Relaxed surfaces of Y3AlBr3 (Pm-3m)

Miller indices refer to the conventional cell with roughly a = 5.8 Å. A slab's termination, or an adsorbate's site, needn't be the most stable one. Unless it was free, the lattice is the bulk crystal's, which may come from another functional.

A (100) slab (2 Al, 6 Br and 6 Y atoms), relaxed in RPBE with the first 7 atoms held:
14
Lattice="5.9257 0 0 0 5.9257 0 0 0 24.1886" pbc="T T F"
Br 0 0 6.117
Al 2.963 2.963 6.257
Y 2.963 0 6.509
Y 0 2.963 6.509
Br 2.963 0 9.363
Br 0 2.963 9.363
Y 2.963 2.963 9.363
Br 0 0 12.319
Al 2.963 2.963 12.268
Y 2.963 0 12.414
Y 0 2.963 12.414
Y 2.963 2.963 15.034
Br 2.963 0 15.433
Br 0 2.963 15.433

A (100) slab with H added as an adsorbate (2 Al, 6 Br, 1 H and 6 Y atoms), relaxed in RPBE with the first 7 atoms held:
15
Lattice="5.9257 0 0 0 5.9257 0 0 0 24.1886" pbc="T T F"
Br 2.963 0 6.294
Br 0 2.963 6.294
Y 2.963 2.963 6.626
Br 0 0 9.363
Y 2.963 0 9.363
Y 0 2.963 9.363
Al 2.963 2.963 9.363
Br 3.011 0.022 12.297
Br 5.91 2.913 12.298
Y 2.937 2.996 12.366
Br 5.879 0.048 15.133
Y 0.162 3.052 15.141
Y 2.875 5.764 15.139
Al 3.122 2.804 15.471
H 1.98 3.948 16.232

A (100) slab with H added as an adsorbate (2 Al, 6 Br, 1 H and 6 Y atoms), relaxed in RPBE with the first 7 atoms held:
15
Lattice="5.9257 0 0 0 5.9257 0 0 0 24.1886" pbc="T T F"
Br 2.963 0 6.294
Br 0 2.963 6.294
Y 2.963 2.963 6.626
Br 0 0 9.363
Y 2.963 0 9.363
Y 0 2.963 9.363
Al 2.963 2.963 9.363
Br 2.902 0 12.264
Br 0.025 2.963 12.312
Y 3.008 2.963 12.409
Y 2.772 0 15.072
Y 5.884 2.963 15.179
Br 5.787 0 15.548
Al 2.928 2.963 15.496
H 4.298 2.963 16.612

A (100) slab with H added as an adsorbate (2 Al, 6 Br, 1 H and 6 Y atoms), relaxed in RPBE with the first 7 atoms held:
15
Lattice="5.9257 0 0 0 5.9257 0 0 0 24.1886" pbc="T T F"
Br 0 0 6.117
Al 2.963 2.963 6.257
Y 2.963 0 6.509
Y 0 2.963 6.509
Br 2.963 0 9.363
Br 0 2.963 9.363
Y 2.963 2.963 9.363
Br 5.915 0 12.33
Al 2.951 2.963 12.308
Y 5.9 2.963 12.423
Y 2.954 5.924 12.425
Br 2.938 0 15.338
Y 2.913 2.959 15.293
Br 5.919 2.962 15.329
H 3.207 2.988 17.242

A (100) slab with H added as an adsorbate (2 Al, 6 Br, 1 H and 6 Y atoms), relaxed in RPBE with the first 7 atoms held:
15
Lattice="5.9257 0 0 0 5.9257 0 0 0 24.1886" pbc="T T F"
Br 0 0 6.117
Al 2.963 2.963 6.257
Y 2.963 0 6.509
Y 0 2.963 6.509
Br 2.963 0 9.363
Br 0 2.963 9.363
Y 2.963 2.963 9.363
Br 0.092 5.834 12.013
Al 2.835 3.091 12.237
Y 3.1 0.107 12.565
Y 5.819 2.826 12.565
H 4.317 1.608 13.705
Y 3.139 2.786 15.037
Br 0.122 3.127 15.577
Br 2.799 5.804 15.577

A (100) slab (2 Al, 6 Br and 6 Y atoms), relaxed in RPBE with the first 7 atoms held:
14
Lattice="5.9257 0 0 0 5.9257 0 0 0 24.1886" pbc="T T F"
Br 2.963 0 6.294
Br 0 2.963 6.294
Y 2.963 2.963 6.626
Br 0 0 9.363
Y 2.963 0 9.363
Y 0 2.963 9.363
Al 2.963 2.963 9.363
Br 0.006 2.955 12.301
Br 2.971 5.92 12.301
Y 2.969 2.958 12.368
Y 0.01 2.954 15.163
Y 2.972 5.917 15.163
Al 2.972 2.954 15.439
Br 0.01 5.917 15.538
